Relaxed crystal structures

BaMn2(PO4)2 (R-3), relaxed in r2SCAN+U:
{"group": "R-3", "cell": {"a": 4.981, "c": 23}, "sites": [["Ba", "3a", 0, 0, 0], ["Mn", "6c", 0, 0, 0.1739], ["P", "6c", 0, 0, 0.4222], ["O", "6c", 0, 0, 0.3565], ["O", "18f", 0.0206, 0.3044, 0.555]]}

BaMnO2 (P21/m), relaxed in r2SCAN+U:
{"group": "P2_1/m", "cell": {"a": 5.955, "b": 9.699, "c": 5.583, "beta": 119.5}, "sites": [["Ba", "2a", 0, 0, 0], ["Ba", "2e", 0.6634, 0.25, 0.3533], ["Mn", "4f", 0.304, 0.1169, 0.6173], ["O", "2c", 0, 0, 0.5], ["O", "2d", 0.5, 0, 0.5], ["O", "2e", 0.5675, 0.25, 0.8603], ["O", "2e", 0.17, 0.25, 0.2834]]}

Ba2CoMnO4 (P-1), relaxed in r2SCAN+U:
{"group": "P-1", "cell": {"a": 6.462, "b": 7.489, "c": 5.978, "alpha": 90.33, "beta": 111.94, "gamma": 90.16}, "sites": [["Ba", "2i", 0.3582, 0.5755, 0.1993], ["Ba", "2i", 0.6448, 0.0752, 0.305], ["Mn", "2i", 0.1143, 0.1539, 0.0811], ["Co", "2i", 0.8787, 0.6498, 0.4196], ["O", "2i", 0.2177, 0.895, 0.0663], ["O", "2i", 0.7962, 0.392, 0.4453], ["O", "2i", 0.3007, 0.2236, 0.424], ["O", "2i", 0.7069, 0.72, 0.0852]]}

Ba2MnTcO6 (P-3m1), relaxed in r2SCAN+U:
{"group": "P-3m1", "cell": {"a": 5.716, "c": 9.467}, "sites": [["Ba", "1a", 0, 0, 0], ["Ba", "1b", 0, 0, 0.5], ["Ba", "2d", "1/3", "2/3", 0.2602], ["Mn", "2d", "1/3", "2/3", 0.6096], ["Tc", "2d", "1/3", "2/3", 0.8844], ["O", "3e", 0.5, 0, 0], ["O", "3f", 0.5, 0, 0.5], ["O", "6i", 0.1846, 0.3692, 0.7403]]}

Sr2MnTcO6 (P-3m1), relaxed in r2SCAN+U:
{"group": "P-3m1", "cell": {"a": 5.528, "c": 9.365}, "sites": [["Sr", "1a", 0, 0, 0], ["Sr", "1b", 0, 0, 0.5], ["Sr", "2d", "1/3", "2/3", 0.2672], ["Mn", "2d", "1/3", "2/3", 0.6103], ["Tc", "2d", "1/3", "2/3", 0.8815], ["O", "3e", 0.5, 0, 0], ["O", "3f", 0.5, 0, 0.5], ["O", "6i", 0.1775, 0.355, 0.7385]]}

RaMnO2 (P21/c), relaxed in r2SCAN+U:
{"group": "P2_1/c", "cell": {"a": 6.711, "b": 7.776, "c": 5.956, "beta": 114.22}, "sites": [["Ra", "4e", 0.3537, 0.5738, 0.1843], ["Mn", "4e", 0.113, 0.1528, 0.064], ["O", "4e", 0.2126, 0.899, 0.0873], ["O", "4e", 0.2998, 0.2396, 0.4072]]}
